Relaxed structures from a DFT study of Mo(PF3)4 adsorbed on Si-terminated Mo5Si3(110)

They can include metastable forms and reference structures, such as a clean host or a free molecule. Learned potentials proposed many of the starting structures, and made any amorphous part.

A slab (F12Mo51P4Si40), relaxed in rev-vdW-DF2 with the first 35 atoms held:
107
Lattice="14.0363 0 0 -6.6495 11.9353 0 0 0 25" pbc="T T F"
Si 1.071 0.597 6
Si 3.213 1.79 6
Si 5.356 2.984 6
Si 7.498 4.177 6
Si 9.64 5.371 6
Si -2.254 6.564 6
Si -0.111 7.758 6
Si 2.031 8.951 6
Si 4.173 10.145 6
Si 6.316 11.339 6
Mo 5.286 0.589 7.01
Mo 10.893 0.604 7.01
Mo 1.141 2.991 7.01
Mo 9.571 2.977 7.01
Mo -0.181 5.364 7.01
Mo 5.425 5.378 7.01
Mo -4.326 7.765 7.01
Mo 4.104 7.751 7.01
Mo -5.648 10.138 7.01
Mo -0.042 10.152 7.01
Si 8.089 0.597 7.129
Si -1.662 2.984 7.129
Si 2.622 5.371 7.129
Si 6.907 7.758 7.129
Si -2.845 10.145 7.129
Mo 2.634 0.311 8.058
Mo -0.491 0.882 8.058
Mo 6.918 2.699 8.058
Mo 3.793 3.269 8.058
Mo -2.833 5.086 8.058
Mo 8.078 5.656 8.058
Mo 1.451 7.473 8.058
Mo -1.674 8.043 8.058
Mo 5.736 9.86 8.058
Mo 2.611 10.43 8.058
Mo 7.036 0.008 9.425
Mo 9.137 1.19 9.425
Si 4.833 1.388 9.379
Si 1.593 2.19 9.377
Mo 11.319 2.4 9.424
Mo -0.61 3.569 9.423
Si 9.134 3.807 9.382
Si 5.884 4.573 9.379
Mo 1.563 4.796 9.426
Mo 3.679 5.952 9.425
Si -0.658 6.168 9.38
Si 10.159 6.954 9.403
Mo 5.857 7.166 9.424
Mo 7.965 8.34 9.422
Si 3.664 8.556 9.378
Si 0.406 9.343 9.377
Mo -3.898 9.553 9.428
Mo -1.789 10.723 9.43
Si -6.097 10.941 9.381
Si 4.686 11.732 9.378
Mo 2.641 0.277 10.731
Mo 13.524 0.916 10.72
Mo 6.925 2.664 10.72
Mo 3.78 3.292 10.73
Mo 1.477 7.451 10.719
Mo -1.679 8.074 10.747
Mo 5.761 9.836 10.732
Mo 2.599 10.452 10.73
Mo 11.206 5.07 10.789
Mo 8.067 5.682 10.769
Mo 5.286 0.586 11.731
Mo 10.889 0.607 11.726
Mo 9.559 2.929 11.712
Mo 1.137 3.001 11.722
Mo -0.143 5.357 11.712
Mo 5.42 5.375 11.726
Mo 4.112 7.748 11.728
Mo -5.636 10.128 11.745
Mo -0.038 10.15 11.727
Si 8.077 0.583 11.844
Si -1.669 2.996 11.84
Si 2.636 5.377 11.842
Mo 9.71 7.748 11.789
Si 6.914 7.75 11.814
Si -2.84 10.133 11.834
Si 1.052 0.62 12.744
Si 7.487 4.127 12.742
Si -0.066 7.742 12.742
Si 6.315 11.357 12.75
Si 3.208 1.78 12.751
Si 5.351 2.973 12.76
Si -2.211 6.578 12.815
Si 2.044 8.95 12.757
Si 4.184 10.142 12.755
Si 9.61 5.301 12.862
F -5.118 9.94 14.651
Mo -3.709 6.711 14.809
F 7.188 8.286 14.786
F 11.698 3.568 15.123
P 8.738 8.418 15.126
F -0.637 5.196 15.386
F -2.243 9.706 15.497
P -2.201 5.076 15.589
F 7.296 5.62 15.942
P -2.361 8.2 16.001
F -0.799 7.939 16.137
P 8.86 5.558 16.202
F 8.97 3.977 16.276
F 8.51 8.8 16.653
F -2.165 4.799 17.145
F -2.628 8.528 17.525
F 8.809 5.819 17.76

A slab (F12Mo51P4Si40), relaxed in rev-vdW-DF2 with the first 35 atoms held:
107
Lattice="14.0363 0 0 -6.6495 11.9353 0 0 0 25" pbc="T T F"
Si 1.071 0.597 6
Si 3.213 1.79 6
Si 5.356 2.984 6
Si 7.498 4.177 6
Si 9.64 5.371 6
Si -2.254 6.564 6
Si -0.111 7.758 6
Si 2.031 8.951 6
Si 4.173 10.145 6
Si 6.316 11.339 6
Mo 5.286 0.589 7.01
Mo 10.893 0.604 7.01
Mo 1.141 2.991 7.01
Mo 9.571 2.977 7.01
Mo -0.181 5.364 7.01
Mo 5.425 5.378 7.01
Mo -4.326 7.765 7.01
Mo 4.104 7.751 7.01
Mo -5.648 10.138 7.01
Mo -0.042 10.152 7.01
Si 8.089 0.597 7.129
Si -1.662 2.984 7.129
Si 2.622 5.371 7.129
Si 6.907 7.758 7.129
Si -2.845 10.145 7.129
Mo 2.634 0.311 8.058
Mo -0.491 0.882 8.058
Mo 6.918 2.699 8.058
Mo 3.793 3.269 8.058
Mo -2.833 5.086 8.058
Mo 8.078 5.656 8.058
Mo 1.451 7.473 8.058
Mo -1.674 8.043 8.058
Mo 5.736 9.86 8.058
Mo 2.611 10.43 8.058
Mo 7.033 0.019 9.43
Mo 9.142 1.189 9.428
Si 4.838 1.399 9.377
Si 1.581 2.186 9.378
Mo 11.315 2.401 9.422
Mo -0.613 3.576 9.424
Si 9.121 3.788 9.403
Si 5.903 4.574 9.38
Mo 1.565 4.79 9.425
Mo 3.681 5.945 9.426
Si -0.64 6.169 9.379
Si 10.146 6.934 9.382
Mo 5.855 7.173 9.423
Mo 7.962 8.342 9.424
Si 3.651 8.552 9.377
Si 0.412 9.354 9.379
Mo -3.892 9.552 9.425
Mo -1.792 10.734 9.425
Si -6.091 10.945 9.378
Si 4.692 11.737 9.381
Mo 2.645 0.289 10.73
Mo 13.52 0.905 10.732
Mo 6.924 2.668 10.747
Mo 3.767 3.291 10.719
Mo 1.465 7.45 10.73
Mo -1.681 8.078 10.72
Mo 5.757 9.825 10.72
Mo 2.604 10.465 10.731
Mo 11.214 5.059 10.769
Mo 8.075 5.671 10.789
Mo 5.283 0.591 11.727
Mo 10.88 0.614 11.745
Mo 1.133 2.993 11.728
Mo -0.176 5.367 11.726
Mo 5.387 5.385 11.712
Mo 4.108 7.741 11.722
Mo -4.314 7.813 11.712
Mo -5.644 10.135 11.726
Mo -0.041 10.156 11.731
Si 8.085 0.609 11.834
Mo 9.571 2.994 11.789
Si 12.367 2.991 11.814
Si 2.609 5.365 11.842
Si 6.913 7.746 11.84
Si -2.832 10.158 11.844
Si 5.31 3 12.742
Si -2.242 6.615 12.742
Si 4.193 10.121 12.744
Si 6.316 11.32 12.75
Si 1.06 0.6 12.755
Si 3.201 1.792 12.757
Si 7.455 4.164 12.815
Si -0.106 7.768 12.76
Si 2.036 8.961 12.751
Si 9.67 5.441 12.862
F 10.362 0.801 14.651
F 12.093 2.455 14.785
Mo 8.953 4.03 14.809
P 10.543 2.323 15.125
F 7.581 7.173 15.125
F 5.88 5.544 15.386
F 7.488 1.035 15.499
P 7.445 5.664 15.589
F -2.052 5.122 15.941
P 7.606 2.54 16.002
F 6.045 2.802 16.14
P 10.42 5.183 16.202
F -3.728 6.764 16.277
F 10.772 1.941 16.652
F 7.408 5.94 17.146
F 7.875 2.213 17.526
F 10.472 4.92 17.759

A slab (F12Mo51P4Si40), relaxed in rev-vdW-DF2 with the first 35 atoms held:
107
Lattice="14.0363 0 0 -6.6495 11.9353 0 0 0 25" pbc="T T F"
Si 1.071 0.597 6
Si 3.213 1.79 6
Si 5.356 2.984 6
Si 7.498 4.177 6
Si 9.64 5.371 6
Si -2.254 6.564 6
Si -0.111 7.758 6
Si 2.031 8.951 6
Si 4.173 10.145 6
Si 6.316 11.339 6
Mo 5.286 0.589 7.01
Mo 10.893 0.604 7.01
Mo 1.141 2.991 7.01
Mo 9.571 2.977 7.01
Mo -0.181 5.364 7.01
Mo 5.425 5.378 7.01
Mo -4.326 7.765 7.01
Mo 4.104 7.751 7.01
Mo -5.648 10.138 7.01
Mo -0.042 10.152 7.01
Si 8.089 0.597 7.129
Si -1.662 2.984 7.129
Si 2.622 5.371 7.129
Si 6.907 7.758 7.129
Si -2.845 10.145 7.129
Mo 2.634 0.311 8.058
Mo -0.491 0.882 8.058
Mo 6.918 2.699 8.058
Mo 3.793 3.269 8.058
Mo -2.833 5.086 8.058
Mo 8.078 5.656 8.058
Mo 1.451 7.473 8.058
Mo -1.674 8.043 8.058
Mo 5.736 9.86 8.058
Mo 2.611 10.43 8.058
Mo 7.036 0.013 9.425
Mo 9.143 1.183 9.422
Si 4.853 1.417 9.38
Si 1.594 2.184 9.377
Mo 11.316 2.409 9.426
Mo -0.605 3.567 9.424
Si 9.093 3.784 9.382
Si 5.881 4.57 9.403
Mo 1.572 4.78 9.429
Mo 3.682 5.951 9.428
Si -0.623 6.17 9.378
Si 10.153 6.952 9.379
Mo 5.853 7.167 9.421
Mo 7.964 8.335 9.424
Si 3.655 8.554 9.381
Si 0.401 9.346 9.377
Mo -3.897 9.555 9.425
Mo -1.797 10.739 9.425
Si 7.935 10.934 9.378
Si 4.696 11.738 9.378
Mo 2.639 0.277 10.719
Mo -0.503 0.903 10.728
Mo 3.772 3.291 10.746
Mo -2.807 5.062 10.72
Mo 1.474 7.448 10.73
Mo -1.686 8.068 10.732
Mo 5.741 9.824 10.733
Mo 2.592 10.466 10.72
Mo 6.928 2.688 10.789
Mo 8.064 5.68 10.769
Mo 5.274 0.553 11.713
Mo 10.89 0.607 11.726
Mo 1.137 2.984 11.726
Mo 9.619 2.964 11.712
Mo -0.175 5.362 11.729
Mo 4.108 7.736 11.744
Mo -4.325 7.767 11.726
Mo 8.388 10.13 11.73
Mo -0.051 10.16 11.723
Si 8.085 0.61 11.84
Si -1.645 2.987 11.843
Si 2.629 5.36 11.833
Mo 5.437 5.369 11.789
Si 6.909 7.747 11.814
Si -2.857 10.136 11.843
Si 3.203 1.744 12.74
Si 9.69 5.353 12.745
Si 2.021 8.979 12.741
Si 1.067 0.585 12.759
Si 5.321 2.954 12.817
Si -2.241 6.563 12.758
Si -0.1 7.756 12.755
Si 4.157 10.155 12.753
Si 6.311 11.328 12.751
Si 7.572 4.167 12.86
F 3.98 7.187 14.656
Mo 5.995 4.297 14.809
F 6.297 7.797 14.786
F 7.955 1.483 15.125
P 5.373 6.546 15.126
F 5.676 0.887 15.382
F 2.677 4.616 15.503
P 6.597 2.156 15.588
F 8.515 6.307 15.937
P 4.023 3.929 16.005
F 3.43 2.462 16.144
P 7.748 4.942 16.198
F 9.037 4.019 16.27
F 5.172 6.939 16.655
F 6.812 1.98 17.145
F 3.886 4.331 17.528
F 7.556 5.124 17.756

A slab (F12Mo51P4Si40), relaxed in rev-vdW-DF2 with the first 35 atoms held:
107
Lattice="14.0363 0 0 -6.6495 11.9353 0 0 0 25" pbc="T T F"
Si 1.071 0.597 6
Si 3.213 1.79 6
Si 5.356 2.984 6
Si 7.498 4.177 6
Si 9.64 5.371 6
Si -2.254 6.564 6
Si -0.111 7.758 6
Si 2.031 8.951 6
Si 4.173 10.145 6
Si 6.316 11.339 6
Mo 5.286 0.589 7.01
Mo 10.893 0.604 7.01
Mo 1.141 2.991 7.01
Mo 9.571 2.977 7.01
Mo -0.181 5.364 7.01
Mo 5.425 5.378 7.01
Mo -4.326 7.765 7.01
Mo 4.104 7.751 7.01
Mo -5.648 10.138 7.01
Mo -0.042 10.152 7.01
Si 8.089 0.597 7.129
Si -1.662 2.984 7.129
Si 2.622 5.371 7.129
Si 6.907 7.758 7.129
Si -2.845 10.145 7.129
Mo 2.634 0.311 8.058
Mo -0.491 0.882 8.058
Mo 6.918 2.699 8.058
Mo 3.793 3.269 8.058
Mo -2.833 5.086 8.058
Mo 8.078 5.656 8.058
Mo 1.451 7.473 8.058
Mo -1.674 8.043 8.058
Mo 5.736 9.86 8.058
Mo 2.611 10.43 8.058
Mo 7.03 0.019 9.449
Si 4.854 1.406 9.372
Si 1.585 2.191 9.367
Mo -0.604 3.58 9.397
Si 9.122 3.748 9.436
Si 5.889 4.546 9.382
Mo 1.569 4.793 9.418
Mo 3.682 5.957 9.418
Si -0.635 6.174 9.373
Si 10.154 6.958 9.379
Mo 5.86 7.159 9.416
Mo 7.966 8.332 9.425
Si 3.658 8.555 9.375
Si 0.415 9.362 9.378
Mo -3.897 9.56 9.42
Mo -1.794 10.737 9.42
Si -6.094 10.937 9.373
Si 4.69 11.735 9.371
Mo 9.139 1.184 9.463
Mo 11.316 2.404 9.453
Mo 2.648 0.292 10.713
Mo -0.5 0.895 10.731
Mo 3.772 3.3 10.705
Mo 11.197 5.079 10.729
Mo 8.082 5.646 10.73
Mo 1.462 7.447 10.716
Mo -1.677 8.089 10.724
Mo 5.762 9.822 10.698
Mo 2.609 10.456 10.747
Mo 6.95 2.687 10.814
Mo 10.952 0.542 11.732
Mo 5.252 0.582 11.719
Mo 1.119 2.994 11.705
Mo -0.173 5.379 11.713
Mo 5.412 5.408 11.708
Mo -4.326 7.796 11.729
Mo 4.099 7.755 11.723
Mo -5.639 10.136 11.723
Mo -0.06 10.147 11.739
Si -1.603 3.018 11.761
Si 2.615 5.374 11.836
Si 6.911 7.75 11.83
Si -2.844 10.155 11.828
Si 8.126 0.581 11.88
Mo 9.714 2.969 12.09
Si 3.159 1.807 12.711
Si -2.246 6.587 12.722
Si 2.031 8.937 12.747
Si 4.206 10.104 12.742
Si 1.071 0.589 12.756
Si 5.239 3.092 12.789
Si 7.424 4.192 12.805
Si 9.624 5.45 12.755
Si -0.109 7.754 12.768
Si 6.339 11.293 12.752
Mo 7.11 1.826 13.919
P 10.814 2.913 14.203
F 11.857 1.782 14.613
F -2.276 4.12 14.636
F -1.911 11.336 14.827
F 3.295 11.932 14.977
P 8.424 0.376 15.242
P 5.419 0.797 15.164
F 1.256 10.81 15.355
F 4.085 1.583 15.527
F 10.024 2.889 15.585
P 6.992 3.418 15.647
F 5.643 4.237 15.811
F 7.967 4.668 15.766
F 5.769 0.418 16.667
F 8.587 0.631 16.789
F 7.12 2.963 17.153
